Relaxed surfaces of SbBi3Se6 (Cm)

Miller indices refer to the conventional cell with roughly a = 19.4 Å, b = 4.1 Å, c = 7.2 Å, beta = 97.0°. A slab's termination, or an adsorbate's site, needn't be the most stable one. Unless it was free, the lattice is the bulk crystal's, which may come from another functional.

A (010) slab (12 Bi, 4 Sb and 24 Se atoms), relaxed in RPBE with the first 20 atoms held:
40
Lattice="7.1394 0 0 -2.379 19.5002 0 0 0 20.6317" pbc="T T F"
Se 3.578 0.037 9.287
Bi 1.2 1.91 9.287
Se 5.879 3.479 9.287
Se 3.564 6.227 9.287
Bi 1.187 7.853 9.287
Se 5.945 9.769 9.287
Sb 3.551 11.711 9.287
Se 1.266 13.248 9.287
Se -1.184 15.975 9.287
Bi 3.575 17.542 9.287
Se 7.135 0.019 11.344
Sb 4.741 1.961 11.344
Se 2.455 3.498 11.344
Se 0.006 6.225 11.344
Bi 4.765 7.792 11.344
Se 2.389 9.787 11.344
Bi 0.01 11.66 11.344
Se 4.689 13.229 11.344
Se 2.374 15.977 11.344
Bi -0.003 17.603 11.344
Se 0.029 6.52 7.146
Se 2.439 3.259 7.181
Se 2.411 16.265 7.166
Se 4.713 13.045 7.334
Sb 4.688 1.989 7.428
Bi 4.78 7.775 7.362
Bi -0.028 11.662 7.424
Bi 0.023 17.617 7.389
Se 0.009 0.011 7.479
Se 2.424 9.831 7.483
Se 3.614 0.081 13.149
Bi 1.162 1.912 13.208
Bi 1.213 7.867 13.243
Se -1.18 9.761 13.152
Sb 3.498 11.739 13.204
Se 5.902 3.295 13.298
Bi 3.591 17.525 13.269
Se 3.601 6.515 13.466
Se 1.249 13.009 13.451
Se -1.16 16.271 13.485
